NaAlSnTe3Se (P1)

NaAlSnTe3Se was modelled from NaAlSnSe4 (I-4; itself a constructed crystal) by replacing 75% of the Se by Te in an ordered pattern.

Method
Structure relaxed by r2SCAN in our DFT code. Also run on that structure: the hybrid HSE06 (our DFT code). Relaxed separately: PBEsol (our DFT code).

Computing times, on virtual CPUs of a shared AMD EPYC server
Method | k-points | One run
r2SCAN (our DFT code) | 5×5×5 | 2.4 min on 1 CPU
PBEsol (our DFT code) | 5×5×5 | 93 s on 1 CPU
HSE06 (our DFT code) | 3×3×3 | 84 s on 1 CPU
One run is the wall time to compute the 7-atom cell from scratch, at fixed geometry with those k-points, plus any analysis of its bands, orbitals and charges, which differs between methods.

Spin-orbit coupling is left out of the properties listed below, though the crystal holds Te.

Properties
Property | Method and value
Band gap (eV) | r2SCAN gives 1.62, HSE06 gives 2.08, PBEsol gives 1.17
Formation energy (eV/atom) | r2SCAN gives −0.627, PBEsol gives −0.457
Volume per atom (Å³) | r2SCAN gives 35.54, PBEsol gives 33.97
Mean static permittivity | r2SCAN gives 8.9, PBEsol gives 10.6
Bulk modulus (GPa) | PBEsol gives 15
Harmonic-mean electron mass (m_e) | r2SCAN gives 0.572, PBEsol gives 0.455

In r2SCAN the gap is indirect; the valence edge is mainly Te p; the conduction edge is mainly Te p and Sn s. MS1 in the program VASP has no result, as its relaxation didn't settle in 14 steps.

Stability
At 0 K, r2SCAN finds no imaginary vibration at the zone centre.

Structure
The crystal is triclinic (P1). Its primitive cell in POSCAR format:
NaAlSnTe3Se
1.0
-3.5303 3.4847 5.2214
3.5474 -3.3304 5.1272
3.5195 3.3203 -5.1161
Na Al Te Se Sn
1 1 3 1 1
Direct
0.0343 0.0379 0.0309
0.2525 0.7356 0.4993
0.1199 0.5854 0.0068
0.5749 0.1047 0.9793
0.8839 0.8548 0.4462
0.3965 0.4397 0.552
0.488 0.4921 0.9854